Relaxed surfaces of Er3Ru2GaGe2 (Cmcm)

Miller indices refer to the conventional cell with roughly a = 4.2 Å, b = 10.8 Å, c = 13.8 Å. A slab's termination, or an adsorbate's site, needn't be the most stable one. Unless it was free, the lattice is the bulk crystal's, which may come from another functional.

A (010) slab with N added as an adsorbate (Er24Ga8Ge16NRu16), relaxed in RPBE with the first 36 atoms held:
65
Lattice="8.639 0 0 0 14.1451 0 0 0 24.2903" pbc="T T F"
Er 0 1.449 6.641
Er 4.319 1.449 6.641
Er 0 5.623 6.641
Er 4.319 5.623 6.641
Ge 2.16 7.764 6.703
Ge 6.479 7.764 6.703
Ge 2.16 13.454 6.703
Ge 6.479 13.454 6.703
Er 2.16 10.609 7.059
Er 6.479 10.609 7.059
Ga 2.16 3.536 7.454
Ga 6.479 3.536 7.454
Ru 0 8.208 7.843
Ru 4.319 8.208 7.843
Ru 0 13.01 7.843
Ru 4.319 13.01 7.843
Ru 2.16 1.155 8.525
Ru 6.479 1.155 8.525
Ru 2.16 5.918 8.525
Ru 6.479 5.918 8.525
Ga 0 10.609 9.081
Ga 4.319 10.609 9.081
Er 0 3.536 9.476
Er 4.319 3.536 9.476
Ge 0 0.58 9.661
Ge 4.319 0.58 9.661
Ge 0 6.493 9.661
Ge 4.319 6.493 9.661
Er 2.16 8.645 9.997
Er 6.479 8.645 9.997
Er 2.16 12.573 9.997
Er 6.479 12.573 9.997
Er 2.16 1.572 11.793
Er 6.479 1.572 11.793
Er 2.16 5.5 11.793
Er 6.479 5.5 11.793
Ge 0 7.661 12.135
Ge 4.32 7.655 12.13
Ge 0 13.557 12.135
Ge 4.32 13.562 12.13
Er 4.317 10.609 12.385
Er 0.004 10.609 12.453
Ga -0.001 3.536 12.702
Ga 4.319 3.536 12.689
Ru 2.17 8.207 13.265
Ru 6.47 8.207 13.266
Ru 2.17 13.011 13.265
Ru 6.47 13.01 13.266
Ru 4.32 1.14 13.948
Ru 0.001 1.176 13.91
Ru 0.001 5.897 13.91
Ru 4.32 5.933 13.948
Ga 2.17 10.609 14.374
Ga 6.471 10.609 14.369
Er 2.173 3.536 14.725
Er 6.463 3.536 14.725
N 0.002 10.609 14.938
Ge 2.145 0.714 15.061
Ge 6.496 0.714 15.061
Ge 2.145 6.358 15.061
Ge 6.496 6.358 15.061
Er 4.32 8.445 15.171
Er 0.001 8.502 15.248
Er 0.001 12.715 15.248
Er 4.32 12.773 15.171

A (010) slab with N added as an adsorbate (Er24Ga8Ge16NRu16), relaxed in RPBE with the first 36 atoms held:
65
Lattice="8.639 0 0 0 14.1451 0 0 0 24.2903" pbc="T T F"
Er 0 1.449 6.641
Er 4.319 1.449 6.641
Er 0 5.623 6.641
Er 4.319 5.623 6.641
Ge 2.16 7.764 6.703
Ge 6.479 7.764 6.703
Ge 2.16 13.454 6.703
Ge 6.479 13.454 6.703
Er 2.16 10.609 7.059
Er 6.479 10.609 7.059
Ga 2.16 3.536 7.454
Ga 6.479 3.536 7.454
Ru 0 8.208 7.843
Ru 4.319 8.208 7.843
Ru 0 13.01 7.843
Ru 4.319 13.01 7.843
Ru 2.16 1.155 8.525
Ru 6.479 1.155 8.525
Ru 2.16 5.918 8.525
Ru 6.479 5.918 8.525
Ga 0 10.609 9.081
Ga 4.319 10.609 9.081
Er 0 3.536 9.476
Er 4.319 3.536 9.476
Ge 0 0.58 9.661
Ge 4.319 0.58 9.661
Ge 0 6.493 9.661
Ge 4.319 6.493 9.661
Er 2.16 8.645 9.997
Er 6.479 8.645 9.997
Er 2.16 12.573 9.997
Er 6.479 12.573 9.997
Er 2.16 1.572 11.793
Er 6.479 1.572 11.793
Er 2.16 5.5 11.793
Er 6.479 5.5 11.793
Ge 0 7.66 12.134
Ge 4.319 7.689 12.109
Ge 4.319 13.53 12.099
Ge 0 13.551 12.132
Er 0 10.611 12.32
Er 4.32 10.611 12.32
Ga 0 3.465 12.63
Ga 4.32 3.532 12.787
Ru 2.149 8.213 13.264
Ru 6.49 8.213 13.264
Ru 2.166 12.988 13.26
Ru 6.473 12.988 13.26
Ru 4.319 1.119 13.885
Ru 4.319 5.947 13.896
Ru 0 1.1 13.955
Ru 0 5.885 14.007
Ga 2.159 10.608 14.346
Ga 6.48 10.608 14.346
N 0 3.861 14.65
Er 2.118 3.581 14.851
Er 6.521 3.581 14.851
Ge 2.188 0.702 15.058
Ge 6.451 0.702 15.058
Ge 2.218 6.45 15.093
Ge 6.421 6.45 15.093
Er 0 12.696 15.139
Er 4.32 12.679 15.146
Er 0 8.523 15.162
Er 4.32 8.57 15.166
